Relaxed point defects in OsPAs (Pmn21)

Each is one defect in a periodic cell, named by the atoms that it adds and removes. Nearby atoms may have rearranged, and its site needn't be the most stable one. Unless it was free, the lattice is the bulk crystal's, which may come from another functional.

One interstitial P atom (As16Os16P17, charge -3), loosely relaxed in r2SCAN:
49
Lattice="5.9774 -5.27 -6.0548 5.9774 5.27 -6.0548 5.9774 -5.27 6.0548" pbc="T T T"
P 11.965 -0.502 -9.952
Os 10.38 1.177 -9.151
As 8.967 -2.141 -8.35
As 11.972 -2.149 -8.338
P 7.532 0.412 -6.877
P 10.472 0.46 -6.9
Os 9.091 -1.179 -6.067
Os 11.931 -1.158 -6.099
Os 6.204 4.04 -6.082
Os 5.974 -1.034 -5.997
As 15.838 -3.465 -5.559
As 7.82 -3.227 -5.443
As 10.557 -3.076 -5.28
As 13.379 -3.07 -5.293
As 7.55 2.19 -5.314
P 5.775 -2.928 -4.679
P 14.851 -5.73 -3.911
P 8.973 -0.408 -3.857
P 11.983 -0.385 -3.886
P 11.976 -5.702 -3.824
P 9.007 -5.498 -3.83
P 5.991 -0.253 -3.845
Os 7.208 -3.987 -3.09
Os 10.679 -3.995 -3.024
Os 13.487 -4.042 -3.02
Os 10.478 1.193 -3.033
Os 4.483 1.307 -3.023
Os 7.505 1.295 -3.014
As 9.01 -7.365 -2.327
As 8.926 -2.284 -2.34
As 3.024 -2.158 -2.308
As 12.051 -2.143 -2.298
As 11.948 -7.444 -2.217
As 5.958 -2.056 -2.247
P 7.441 -4.84 -0.861
P 10.434 0.067 -0.928
P 1.55 0.357 -0.929
P 10.524 -4.747 -0.819
P 7.427 0.428 -0.85
P 4.496 0.452 -0.839
Os 9.017 -6.411 -0.056
Os 8.709 -1.291 -0.045
Os 3.045 -1.183 -0.026
Os 5.932 -1.198 0.011
As 7.418 -3.124 0.732
As 10.447 -2.947 0.695
As 4.481 -3.065 0.762
P 9.01 -5.622 2.15
Os 7.48 -4.032 3.018

One interstitial P atom (As16Os16P17, charge +2, atomic moments summing to 0.8 μB), relaxed in r2SCAN:
49
Lattice="5.9774 -5.27 -6.0548 5.9774 5.27 -6.0548 5.9774 -5.27 6.0548" pbc="T T T"
P 11.757 -0.492 -9.791
Os 10.465 1.234 -9.082
As 8.933 -2.182 -8.346
As 11.939 -2.234 -8.291
P 10.464 0.434 -6.893
P 7.469 0.466 -6.883
Os 8.978 -1.198 -6.073
Os 11.943 -1.227 -6.072
P 7.471 -5.056 -5.322
As 10.473 -3.09 -5.324
As 13.448 -3.084 -5.311
As 7.472 2.25 -5.348
As 7.469 -2.835 -5.181
P 12.006 -5.662 -3.868
P 14.894 -5.664 -3.867
P 5.979 -0.373 -3.874
P 8.967 -0.374 -3.873
P 11.914 -0.39 -3.928
P 9.16 -5.76 -3.735
Os 7.469 -4.113 -3.072
Os 10.455 -4.037 -3.029
Os 13.45 -4.001 -3.018
Os 4.476 1.239 -3.041
Os 10.468 1.239 -3.04
Os 7.472 1.264 -3.04
As 11.987 -7.452 -2.292
As 3.022 -2.153 -2.321
As 5.986 -2.163 -2.293
As 8.954 -2.165 -2.293
As 11.92 -2.154 -2.323
As 8.982 -7.504 -2.236
P 1.493 -0.276 -1.394
P 7.471 0.441 -0.855
P 7.469 -4.889 -0.832
P 10.451 -4.836 -0.84
P 4.548 0.458 -0.847
P 10.393 0.457 -0.847
Os 8.973 -6.497 -0.016
Os 11.938 -6.468 -0.019
Os 3.193 -1.199 0.03
Os 6.017 -1.196 -0.023
Os 8.925 -1.198 -0.023
Os 11.75 -1.2 0.03
As 10.445 -8.36 0.73
As 4.53 -3.104 0.731
As 7.471 -3.086 0.693
As 10.413 -3.105 0.73
P 9.009 -5.66 2.127
Os 7.472 -4.076 2.945

One interstitial P atom (As16Os16P17, charge -2, atomic moments summing to 0.8 μB), loosely relaxed in r2SCAN:
49
Lattice="5.9774 -5.27 -6.0548 5.9774 5.27 -6.0548 5.9774 -5.27 6.0548" pbc="T T T"
P 11.945 -0.496 -9.94
Os 10.375 1.178 -9.143
As 11.969 -2.15 -8.332
As 8.968 -2.147 -8.343
P 7.521 0.418 -6.884
P 10.469 0.452 -6.898
Os 9.074 -1.181 -6.062
Os 11.93 -1.156 -6.097
Os 6.106 4.045 -6.086
Os 5.981 -1.026 -6
As 7.803 -3.228 -5.456
As 10.558 -3.088 -5.282
As 13.398 -3.081 -5.301
As 7.524 2.193 -5.32
P 5.792 -2.922 -4.674
P 14.861 -5.731 -3.896
P 8.979 -0.403 -3.859
P 11.979 -0.38 -3.886
P 11.982 -5.702 -3.83
P 8.999 -5.51 -3.831
P 5.994 -0.259 -3.838
Os 7.209 -3.981 -3.102
Os 10.678 -4.006 -3.03
Os 13.49 -4.04 -3.019
Os 10.477 1.216 -3.042
Os 4.485 1.296 -3.01
Os 7.504 1.296 -3.012
As 8.941 -2.28 -2.35
As 9.004 -7.355 -2.324
As 3.014 -2.152 -2.305
As 12.03 -2.144 -2.307
As 11.956 -7.433 -2.229
As 5.957 -2.06 -2.242
P 7.442 -4.843 -0.859
P 10.427 0.18 -0.95
P 1.522 0.341 -0.927
P 10.524 -4.768 -0.837
P 4.494 0.438 -0.828
P 7.455 0.408 -0.849
Os 9.023 -6.413 -0.052
Os 8.809 -1.299 -0.043
Os 3.027 -1.196 -0.024
Os 5.96 -1.206 0.008
As 9.879 -8.7 0.53
As 4.486 -3.064 0.744
As 7.444 -3.118 0.721
As 10.453 -3.024 0.725
P 9.005 -5.625 2.155
Os 7.482 -4.028 3.016

Os in place of one As atom (As15Os17P16, charge +1), loosely relaxed in r2SCAN:
48
Lattice="5.9774 -5.27 -6.0548 5.9774 5.27 -6.0548 5.9774 -5.27 6.0548" pbc="T T T"
P 11.954 -0.441 -9.915
Os 10.437 1.191 -9.086
As 8.959 -2.164 -8.355
As 11.953 -2.167 -8.357
P 7.47 0.401 -6.898
P 10.449 0.376 -6.894
Os 8.961 -1.24 -6.069
Os 11.955 -1.228 -6.066
As 7.484 -3.126 -5.345
As 10.47 -3.099 -5.314
As 13.441 -3.098 -5.314
As 7.47 2.172 -5.338
P 8.977 -5.689 -3.894
P 14.929 -5.689 -3.892
P 11.953 -5.643 -3.853
P 8.949 -0.382 -3.892
P 11.953 -0.41 -3.869
P 5.976 -0.411 -3.827
Os 10.455 1.233 -3.053
Os 4.458 1.259 -3.057
Os 7.492 1.259 -3.058
Os 7.494 -4.079 -3.03
Os 10.447 -4.039 -3.042
Os 13.46 -4.038 -3.042
Os 5.977 -2.159 -2.38
As 8.968 -7.434 -2.3
As 11.952 -7.434 -2.32
As 11.953 -2.174 -2.307
As 3.102 -2.114 -2.313
As 8.851 -2.113 -2.312
P 1.488 0.397 -0.859
P 4.459 0.436 -0.858
P 7.492 0.437 -0.859
P 10.462 0.397 -0.858
P 7.481 -4.894 -0.838
P 10.461 -4.868 -0.843
Os 5.978 -1.326 -0.171
Os 8.972 -6.508 -0.014
Os 11.955 -6.516 -0.006
Os 3.009 -1.218 -0.026
Os 8.943 -1.217 -0.025
Os 11.954 -1.232 -0.024
As 10.448 -8.396 0.71
As 4.452 -3.122 0.729
As 7.501 -3.121 0.729
As 10.46 -3.098 0.717
P 8.979 -5.652 2.163
Os 7.47 -4.038 3.001

Os in place of one As atom (As15Os17P16, charge +3), loosely relaxed in r2SCAN:
48
Lattice="5.9774 -5.27 -6.0548 5.9774 5.27 -6.0548 5.9774 -5.27 6.0548" pbc="T T T"
P 11.91 -0.408 -9.925
Os 10.503 1.251 -9.08
As 8.985 -2.212 -8.356
As 11.962 -2.193 -8.351
P 7.487 0.398 -6.924
P 10.473 0.404 -6.887
Os 8.982 -1.242 -6.084
Os 11.956 -1.233 -6.074
As 7.459 -3.094 -5.323
As 10.469 -3.057 -5.284
As 13.447 -3.107 -5.34
As 7.482 2.163 -5.347
P 6.101 -0.355 -4.017
P 11.939 -5.665 -3.856
P 14.956 -5.687 -3.874
P 8.906 -5.634 -3.853
P 8.975 -0.408 -3.887
P 11.94 -0.41 -3.878
Os 13.457 -4.058 -3.06
Os 7.489 1.242 -3.062
Os 7.417 -3.985 -3.036
Os 10.452 -4.048 -3.047
Os 4.53 1.091 -3.01
Os 10.453 1.228 -3.045
As 8.956 -7.422 -2.313
As 11.948 -7.443 -2.336
As 2.917 -2.175 -2.314
As 8.885 -2.161 -2.308
As 11.887 -2.169 -2.297
Os 5.379 -1.716 -2.326
P 10.444 -4.875 -0.866
P 7.438 -4.85 -0.864
P 7.518 0.422 -0.86
P 1.478 0.415 -0.825
P 10.456 0.398 -0.848
P 4.453 0.461 -0.759
Os 11.967 -6.487 -0.057
Os 5.997 -1.268 -0.088
Os 8.956 -6.494 -0.033
Os 3.007 -1.216 -0.006
Os 8.948 -1.237 -0.015
Os 11.95 -1.237 -0.016
As 10.448 -8.368 0.707
As 4.461 -3.13 0.747
As 7.486 -3.127 0.742
As 10.463 -3.124 0.719
P 8.915 -5.662 2.116
Os 7.483 -4.056 3.028

Os in place of one As atom (As15Os17P16, charge -1, atomic moments summing to 1.9 μB), loosely relaxed in r2SCAN:
48
Lattice="5.9774 -5.27 -6.0548 5.9774 5.27 -6.0548 5.9774 -5.27 6.0548" pbc="T T T"
P 11.938 -0.43 -9.919
Os 10.425 1.161 -9.11
As 8.941 -2.154 -8.357
As 11.939 -2.161 -8.359
P 7.455 0.418 -6.902
P 10.446 0.393 -6.905
Os 8.942 -1.227 -6.067
Os 11.937 -1.227 -6.063
As 7.459 -3.118 -5.343
As 10.443 -3.087 -5.312
As 13.433 -3.088 -5.311
As 7.462 2.187 -5.335
P 8.967 -5.679 -3.881
P 14.908 -5.68 -3.882
P 11.938 -5.638 -3.856
P 5.962 -0.401 -3.865
P 8.931 -0.381 -3.884
P 11.94 -0.408 -3.865
Os 7.471 -4.108 -3.053
Os 10.441 1.232 -3.054
Os 4.437 1.275 -3.053
Os 7.488 1.273 -3.053
Os 10.444 -4.028 -3.041
Os 13.431 -4.029 -3.04
Os 5.96 -2.07 -2.393
As 8.959 -7.424 -2.303
As 11.939 -7.43 -2.32
As 11.938 -2.164 -2.306
As 3.162 -2.121 -2.313
As 8.759 -2.122 -2.313
P 1.479 0.398 -0.862
P 10.441 0.398 -0.863
P 7.449 -4.877 -0.85
P 10.44 -4.852 -0.848
P 4.459 0.436 -0.847
P 7.462 0.435 -0.847
Os 8.956 -6.497 -0.012
Os 11.937 -6.493 -0.026
Os 2.993 -1.214 -0.019
Os 5.962 -1.223 -0.029
Os 8.929 -1.215 -0.02
Os 11.938 -1.23 -0.031
As 10.439 -8.389 0.711
As 4.458 -3.104 0.719
As 7.464 -3.104 0.72
As 10.438 -3.084 0.718
P 8.971 -5.65 2.17
Os 7.461 -4.038 3.003

Os in place of one As atom (As15Os17P16, charge -3), loosely relaxed in r2SCAN:
48
Lattice="5.9774 -5.27 -6.0548 5.9774 5.27 -6.0548 5.9774 -5.27 6.0548" pbc="T T T"
P 11.937 -0.49 -9.938
Os 10.512 1.113 -9.131
As 8.932 -2.146 -8.365
As 11.937 -2.183 -8.349
P 7.46 0.424 -6.912
P 10.467 0.389 -6.92
Os 8.942 -1.229 -6.066
Os 11.939 -1.238 -6.055
As 7.447 -3.127 -5.349
As 10.438 -3.086 -5.295
As 13.439 -3.087 -5.295
As 7.477 2.192 -5.339
P 8.971 -5.654 -3.858
P 14.904 -5.655 -3.858
P 11.937 -5.635 -3.855
P 5.961 -0.388 -3.903
P 8.922 -0.389 -3.877
P 11.939 -0.422 -3.857
Os 7.381 -4.157 -3.074
Os 10.436 1.222 -3.056
Os 4.423 1.286 -3.053
Os 7.497 1.285 -3.054
Os 10.475 -4.04 -3.038
Os 13.397 -4.043 -3.039
Os 5.963 -2.008 -2.444
As 8.965 -7.416 -2.311
As 11.937 -7.433 -2.322
As 11.94 -2.166 -2.313
As 3.371 -2.083 -2.29
As 8.558 -2.087 -2.29
P 7.43 -4.881 -0.863
P 10.437 -4.846 -0.856
P 1.487 0.382 -0.87
P 10.433 0.381 -0.871
P 4.469 0.439 -0.835
P 7.451 0.437 -0.835
Os 8.96 -6.499 -0.01
Os 11.94 -6.478 -0.041
Os 3.005 -1.206 -0.004
Os 5.961 -1.178 0.037
Os 8.918 -1.209 -0.004
Os 11.939 -1.248 -0.043
As 10.453 -8.398 0.706
As 4.472 -3.099 0.714
As 7.448 -3.098 0.715
As 10.422 -3.079 0.715
P 8.977 -5.658 2.177
Os 7.461 -4.048 3

Os in place of one As atom (As15Os17P16, charge +2, atomic moments summing to 1 μB), loosely relaxed in r2SCAN:
48
Lattice="5.9774 -5.27 -6.0548 5.9774 5.27 -6.0548 5.9774 -5.27 6.0548" pbc="T T T"
P 11.916 -0.414 -9.926
Os 10.508 1.231 -9.09
As 8.98 -2.204 -8.357
As 11.961 -2.194 -8.349
P 7.486 0.403 -6.924
P 10.476 0.403 -6.893
Os 8.98 -1.24 -6.085
Os 11.957 -1.236 -6.075
As 7.459 -3.095 -5.331
As 10.465 -3.057 -5.286
As 13.447 -3.109 -5.336
As 7.479 2.168 -5.344
P 6.098 -0.36 -4.016
P 11.94 -5.661 -3.857
P 14.945 -5.68 -3.869
P 8.905 -5.635 -3.862
P 8.971 -0.412 -3.883
P 11.942 -0.414 -3.872
Os 13.436 -4.055 -3.055
Os 7.486 1.239 -3.058
Os 7.41 -3.98 -3.042
Os 10.441 -4.044 -3.048
Os 4.527 1.095 -3.011
Os 10.449 1.227 -3.047
As 8.955 -7.422 -2.314
As 11.945 -7.441 -2.338
As 2.954 -2.168 -2.331
As 8.87 -2.163 -2.3
As 11.908 -2.173 -2.295
Os 5.425 -1.725 -2.33
P 10.443 -4.871 -0.867
P 7.439 -4.844 -0.863
P 7.511 0.41 -0.853
P 10.458 0.398 -0.85
P 1.478 0.41 -0.835
P 4.455 0.453 -0.762
Os 11.967 -6.484 -0.063
Os 5.989 -1.257 -0.052
Os 8.957 -6.495 -0.035
Os 2.996 -1.216 -0.011
Os 8.96 -1.233 -0.012
Os 11.95 -1.237 -0.01
As 10.454 -8.37 0.706
As 4.458 -3.126 0.743
As 7.488 -3.115 0.743
As 10.462 -3.122 0.722
P 8.908 -5.675 2.131
Os 7.478 -4.047 3.019

Os in place of one As atom (As15Os17P16, charge +4, atomic moments summing to 1 μB), loosely relaxed in r2SCAN:
48
Lattice="5.9774 -5.27 -6.0548 5.9774 5.27 -6.0548 5.9774 -5.27 6.0548" pbc="T T T"
P 11.912 -0.454 -9.929
As 8.989 -2.213 -8.358
As 11.965 -2.209 -8.338
P 7.49 0.403 -6.923
P 10.472 0.395 -6.872
Os 8.984 -1.244 -6.083
Os 11.959 -1.236 -6.072
As 7.467 -3.088 -5.363
As 10.467 -3.062 -5.285
As 13.45 -3.112 -5.337
As 7.485 2.158 -5.346
P 6.107 -0.342 -4.03
P 11.936 -5.658 -3.856
P 14.96 -5.687 -3.872
P 8.89 -5.629 -3.853
P 8.972 -0.408 -3.883
P 11.937 -0.41 -3.875
Os 13.459 -4.053 -3.059
Os 7.492 1.24 -3.059
Os 4.581 -4.03 -3.033
Os 10.423 -4.047 -3.048
Os 7.291 -3.931 -3.02
Os 4.533 1.088 -3.009
Os 10.451 1.231 -3.049
As 8.948 -7.42 -2.313
As 11.945 -7.438 -2.342
As 2.962 -2.187 -2.305
As 8.873 -2.158 -2.302
As 11.887 -2.174 -2.302
Os 5.428 -1.711 -2.335
P 10.44 -4.871 -0.863
P 7.524 0.423 -0.858
P 10.462 0.389 -0.859
P 7.442 -4.854 -0.831
P 1.475 0.401 -0.835
P 4.447 0.459 -0.758
Os 11.966 -6.482 -0.061
Os 5.995 -1.258 -0.083
Os 8.955 -6.494 -0.034
Os 2.991 -1.21 -0.002
Os 8.958 -1.236 -0.013
Os 11.955 -1.246 -0.02
As 10.448 -8.37 0.679
As 4.463 -3.118 0.747
As 10.463 -3.126 0.721
As 7.487 -3.111 0.751
P 8.921 -5.66 2.12
Os 7.483 -4.056 3.032

Os in place of one As atom (As15Os17P16, charge -2, atomic moments summing to 0.9 μB), loosely relaxed in r2SCAN:
48
Lattice="5.9774 -5.27 -6.0548 5.9774 5.27 -6.0548 5.9774 -5.27 6.0548" pbc="T T T"
P 11.94 -0.481 -9.929
Os 10.505 1.125 -9.117
As 8.937 -2.142 -8.366
As 11.939 -2.177 -8.347
P 7.456 0.418 -6.909
P 10.46 0.386 -6.909
Os 8.939 -1.229 -6.066
Os 11.936 -1.237 -6.052
As 7.445 -3.124 -5.343
As 10.438 -3.086 -5.299
As 13.434 -3.087 -5.3
As 7.472 2.189 -5.341
P 8.964 -5.654 -3.878
P 14.913 -5.654 -3.878
P 5.962 -0.384 -3.879
P 8.925 -0.382 -3.885
P 11.94 -0.415 -3.856
P 11.937 -5.646 -3.842
Os 7.398 -4.142 -3.059
Os 10.439 1.227 -3.053
Os 4.428 1.285 -3.054
Os 7.496 1.285 -3.056
Os 10.467 -4.042 -3.04
Os 13.407 -4.044 -3.042
Os 5.956 -1.991 -2.379
As 8.963 -7.413 -2.312
As 11.939 -7.436 -2.313
As 11.941 -2.167 -2.308
As 3.289 -2.114 -2.323
As 8.641 -2.116 -2.323
P 7.433 -4.884 -0.853
P 10.437 -4.851 -0.852
P 1.482 0.388 -0.867
P 10.438 0.388 -0.867
P 4.46 0.446 -0.841
P 7.461 0.444 -0.843
Os 8.955 -6.499 -0.011
Os 11.936 -6.484 -0.028
Os 3.005 -1.211 -0.022
Os 5.962 -1.199 0.001
Os 8.918 -1.213 -0.023
Os 11.939 -1.244 -0.039
As 10.451 -8.395 0.712
As 4.464 -3.102 0.718
As 7.457 -3.101 0.719
As 10.428 -3.081 0.714
P 8.976 -5.651 2.17
Os 7.462 -4.043 3.002

Os in place of one P atom (As16Os17P15, charge +1), loosely relaxed in r2SCAN:
48
Lattice="5.9774 -5.27 -6.0548 5.9774 5.27 -6.0548 5.9774 -5.27 6.0548" pbc="T T T"
P 11.954 -0.419 -9.945
Os 10.431 1.196 -9.103
As 11.955 -2.142 -8.389
As 8.94 -2.16 -8.349
P 7.504 0.422 -6.927
P 10.456 0.395 -6.911
Os 8.95 -1.236 -6.079
Os 11.956 -1.232 -6.081
Os 5.978 -1.161 -6.003
As 7.484 -3.127 -5.344
As 10.464 -3.091 -5.332
As 13.45 -3.09 -5.331
As 7.487 2.192 -5.348
P 8.984 -5.689 -3.894
P 11.954 -5.686 -3.877
P 14.926 -5.689 -3.891
P 8.931 -0.452 -3.889
P 11.956 -0.419 -3.893
Os 5.98 -0.442 -3.784
Os 10.457 -4.045 -3.054
Os 13.447 -4.046 -3.053
Os 10.458 1.205 -3.066
Os 4.415 1.283 -3.06
Os 7.542 1.285 -3.059
Os 7.498 -4.074 -3.049
As 11.955 -7.475 -2.333
As 8.995 -7.428 -2.295
As 2.993 -2.191 -2.312
As 5.976 -2.239 -2.296
As 8.959 -2.191 -2.31
As 11.954 -2.172 -2.319
P 7.476 -4.874 -0.857
P 10.43 -4.846 -0.872
P 1.49 0.393 -0.877
P 10.464 0.393 -0.877
P 4.467 0.434 -0.839
P 7.488 0.436 -0.839
Os 8.985 -6.503 -0.025
Os 3 -1.223 -0.036
Os 5.979 -1.207 -0.026
Os 8.957 -1.222 -0.034
Os 11.956 -1.234 -0.034
As 10.449 -8.396 0.711
As 4.487 -3.103 0.714
As 7.469 -3.103 0.714
As 10.447 -3.077 0.706
P 9.001 -5.72 2.164
Os 7.474 -4.063 2.989

Os in place of one P atom (As16Os17P15, charge +3), loosely relaxed in r2SCAN:
48
Lattice="5.9774 -5.27 -6.0548 5.9774 5.27 -6.0548 5.9774 -5.27 6.0548" pbc="T T T"
P 11.969 -0.39 -9.949
As 11.91 -2.159 -8.367
As 8.969 -2.14 -8.362
P 7.478 0.438 -6.934
P 10.452 0.424 -6.906
Os 8.928 -1.217 -6.089
Os 11.949 -1.214 -6.081
As 13.425 -3.108 -5.354
As 7.502 -3.113 -5.331
As 10.451 -3.084 -5.328
As 7.423 2.149 -5.311
P 8.965 -5.703 -3.868
P 11.944 -5.676 -3.854
P 14.947 -5.638 -3.883
Os 5.317 -0.888 -3.865
P 8.911 -0.411 -3.893
P 11.918 -0.403 -3.895
Os 10.448 -4.035 -3.051
Os 13.448 -4.028 -3.073
Os 4.518 -3.94 -3.085
Os 10.44 1.215 -3.056
Os 4.485 1.261 -3.052
Os 7.496 -4.068 -3.04
Os 7.407 1.165 -3.047
As 8.902 -7.503 -2.322
As 11.942 -7.459 -2.347
As 2.943 -2.183 -2.254
As 8.986 -2.16 -2.311
As 11.944 -2.159 -2.312
As 6.122 -2.271 -2.127
P 10.431 -4.833 -0.884
P 7.453 0.397 -0.857
P 10.462 0.351 -0.906
P 7.488 -4.871 -0.845
P 1.494 0.41 -0.847
P 4.472 0.416 -0.815
Os 9 -6.513 -0.018
Os 11.961 -6.481 -0.027
Os 2.986 -1.239 -0.009
Os 5.98 -1.237 0.033
Os 8.976 -1.213 -0.016
Os 11.96 -1.221 -0.026
As 10.434 -8.437 0.632
As 4.454 -3.102 0.735
As 7.488 -3.1 0.739
As 10.465 -3.081 0.707
P 8.894 -5.684 2.177
Os 7.48 -4.043 3.008

Os in place of one P atom (As16Os17P15, charge +5), loosely relaxed in r2SCAN:
48
Lattice="5.9774 -5.27 -6.0548 5.9774 5.27 -6.0548 5.9774 -5.27 6.0548" pbc="T T T"
P 11.971 -0.391 -9.938
As 8.971 -2.159 -8.385
As 11.911 -2.169 -8.37
P 10.452 0.419 -6.902
P 7.503 0.478 -6.939
Os 6.063 -1.2 -6.087
Os 8.891 -1.213 -6.094
Os 11.944 -1.215 -6.08
As 13.426 -3.108 -5.367
As 7.505 -3.122 -5.325
As 10.444 -3.08 -5.329
As 7.431 2.154 -5.31
P 8.965 -5.706 -3.859
P 11.951 -5.637 -3.863
P 14.952 -5.623 -3.881
Os 5.183 -0.972 -3.875
P 8.91 -0.409 -3.883
P 11.894 -0.407 -3.899
Os 13.46 -4.002 -3.084
Os 4.526 -3.945 -3.073
Os 4.492 1.247 -3.05
Os 7.406 1.157 -3.056
Os 7.5 -4.066 -3.043
Os 10.448 -4.041 -3.036
Os 10.439 1.23 -3.032
As 11.918 -7.47 -2.369
As 8.876 -7.503 -2.321
As 8.99 -2.162 -2.309
As 11.944 -2.155 -2.32
As 2.961 -2.203 -2.228
As 6.141 -2.242 -2.133
P 7.484 -4.881 -0.852
P 10.461 -4.856 -0.888
P 10.466 0.333 -0.902
P 1.481 0.422 -0.833
P 4.466 0.42 -0.808
P 7.462 0.388 -0.849
Os 9.017 -6.508 -0.01
Os 2.985 -1.226 -0.008
Os 8.981 -1.214 -0.009
Os 11.974 -1.224 -0.034
Os 5.991 -1.237 0.051
As 10.45 -8.442 0.639
As 4.446 -3.103 0.735
As 7.485 -3.1 0.737
As 10.485 -3.085 0.704
P 8.857 -5.631 2.127
Os 7.477 -4.053 3.016

Os in place of one P atom (As16Os17P15, charge -1, atomic moments summing to 1.9 μB), loosely relaxed in r2SCAN:
48
Lattice="5.9774 -5.27 -6.0548 5.9774 5.27 -6.0548 5.9774 -5.27 6.0548" pbc="T T T"
P 11.955 -0.443 -9.921
Os 10.434 1.192 -9.105
As 11.956 -2.221 -8.391
As 8.918 -2.146 -8.354
P 7.49 0.425 -6.921
P 10.458 0.386 -6.916
Os 8.95 -1.228 -6.079
Os 11.954 -1.245 -6.081
As 7.468 -3.11 -5.345
As 10.454 -3.09 -5.335
As 13.456 -3.089 -5.336
As 7.489 2.176 -5.335
P 8.988 -5.686 -3.887
P 11.955 -5.668 -3.886
P 14.922 -5.687 -3.888
P 8.927 -0.434 -3.88
P 11.956 -0.426 -3.896
Os 5.979 -0.467 -3.765
Os 10.456 -4.033 -3.055
Os 13.453 -4.033 -3.057
Os 10.481 1.201 -3.068
Os 7.497 -4.077 -3.05
Os 4.329 1.304 -3.044
Os 7.629 1.305 -3.045
As 11.955 -7.453 -2.338
As 9.017 -7.415 -2.299
As 2.996 -2.184 -2.313
As 5.976 -2.234 -2.273
As 8.959 -2.185 -2.313
As 11.954 -2.172 -2.315
P 7.471 -4.884 -0.861
P 10.441 -4.845 -0.864
P 1.483 0.392 -0.872
P 4.451 0.436 -0.854
P 7.504 0.437 -0.856
P 10.471 0.392 -0.872
Os 8.982 -6.497 -0.023
Os 11.955 -6.464 -0.044
Os 3.001 -1.223 -0.03
Os 5.979 -1.197 -0.028
Os 8.956 -1.224 -0.032
Os 11.955 -1.245 -0.024
As 10.464 -8.38 0.71
As 4.495 -3.103 0.711
As 7.462 -3.103 0.711
As 10.445 -3.094 0.721
P 9.009 -5.703 2.175
Os 7.451 -4.068 2.988

Os in place of one P atom (As16Os17P15, charge -3), loosely relaxed in r2SCAN:
48
Lattice="5.9774 -5.27 -6.0548 5.9774 5.27 -6.0548 5.9774 -5.27 6.0548" pbc="T T T"
P 11.953 -0.452 -9.893
Os 10.405 1.181 -9.109
As 11.955 -2.321 -8.397
As 8.9 -2.136 -8.356
P 7.488 0.426 -6.915
P 10.464 0.379 -6.925
Os 11.956 -1.263 -6.09
Os 8.962 -1.226 -6.075
As 7.452 -3.1 -5.337
As 10.448 -3.097 -5.344
As 13.465 -3.097 -5.343
As 7.498 2.162 -5.32
P 8.989 -5.688 -3.886
P 14.92 -5.69 -3.886
P 11.954 -5.646 -3.896
P 8.984 -0.43 -3.877
P 11.955 -0.436 -3.903
Os 5.98 -0.384 -3.728
Os 7.522 -4.089 -3.053
Os 10.449 -4.034 -3.057
Os 13.457 -4.034 -3.057
Os 10.517 1.202 -3.067
Os 4.219 1.279 -3.045
Os 7.738 1.281 -3.045
As 9.034 -7.404 -2.302
As 11.954 -7.423 -2.325
As 3.011 -2.183 -2.309
As 5.977 -2.16 -2.316
As 8.942 -2.183 -2.31
As 11.954 -2.178 -2.315
P 7.467 -4.89 -0.869
P 10.444 -4.843 -0.86
P 1.468 0.392 -0.866
P 4.428 0.431 -0.876
P 7.528 0.431 -0.876
P 10.487 0.391 -0.867
Os 8.973 -6.496 -0.019
Os 11.955 -6.446 -0.04
Os 11.957 -1.261 -0.014
Os 3.002 -1.225 -0.028
Os 5.979 -1.183 -0.039
Os 8.957 -1.225 -0.029
As 10.481 -8.371 0.717
As 4.512 -3.096 0.704
As 7.447 -3.094 0.706
As 10.437 -3.108 0.735
P 8.948 -5.7 2.178
Os 7.413 -4.068 2.99

Os in place of one P atom (As16Os17P15, charge +2, atomic moments summing to 0.9 μB), loosely relaxed in r2SCAN:
48
Lattice="5.9774 -5.27 -6.0548 5.9774 5.27 -6.0548 5.9774 -5.27 6.0548" pbc="T T T"
P 11.956 -0.406 -9.957
Os 10.444 1.204 -9.104
As 8.951 -2.154 -8.359
As 11.954 -2.12 -8.373
P 7.501 0.421 -6.932
P 10.454 0.403 -6.91
Os 8.96 -1.236 -6.08
Os 11.954 -1.227 -6.09
Os 5.977 -1.173 -6.03
As 7.479 2.191 -5.355
As 7.486 -3.125 -5.346
As 10.466 -3.092 -5.332
As 13.444 -3.092 -5.332
P 8.982 -5.682 -3.893
P 11.957 -5.686 -3.873
P 14.933 -5.682 -3.893
P 8.952 -0.443 -3.89
P 11.956 -0.407 -3.888
Os 5.979 -0.482 -3.801
Os 10.461 -4.042 -3.055
Os 13.452 -4.043 -3.055
Os 4.47 1.246 -3.067
Os 7.484 1.248 -3.067
Os 10.447 1.219 -3.062
Os 7.49 -4.066 -3.049
As 11.955 -7.469 -2.335
As 8.984 -7.423 -2.305
As 5.978 -2.265 -2.257
As 2.99 -2.19 -2.304
As 8.966 -2.19 -2.304
As 11.957 -2.168 -2.321
P 7.476 -4.867 -0.855
P 10.43 -4.848 -0.876
P 1.492 0.398 -0.874
P 10.461 0.398 -0.875
P 4.473 0.424 -0.827
P 7.48 0.425 -0.829
Os 8.972 -6.506 -0.025
Os 2.997 -1.22 -0.031
Os 5.977 -1.218 -0.013
Os 8.957 -1.221 -0.032
Os 11.955 -1.23 -0.036
As 10.446 -8.394 0.708
As 4.479 -3.103 0.718
As 7.475 -3.103 0.718
As 10.454 -3.079 0.7
P 8.98 -5.713 2.164
Os 7.485 -4.05 2.993
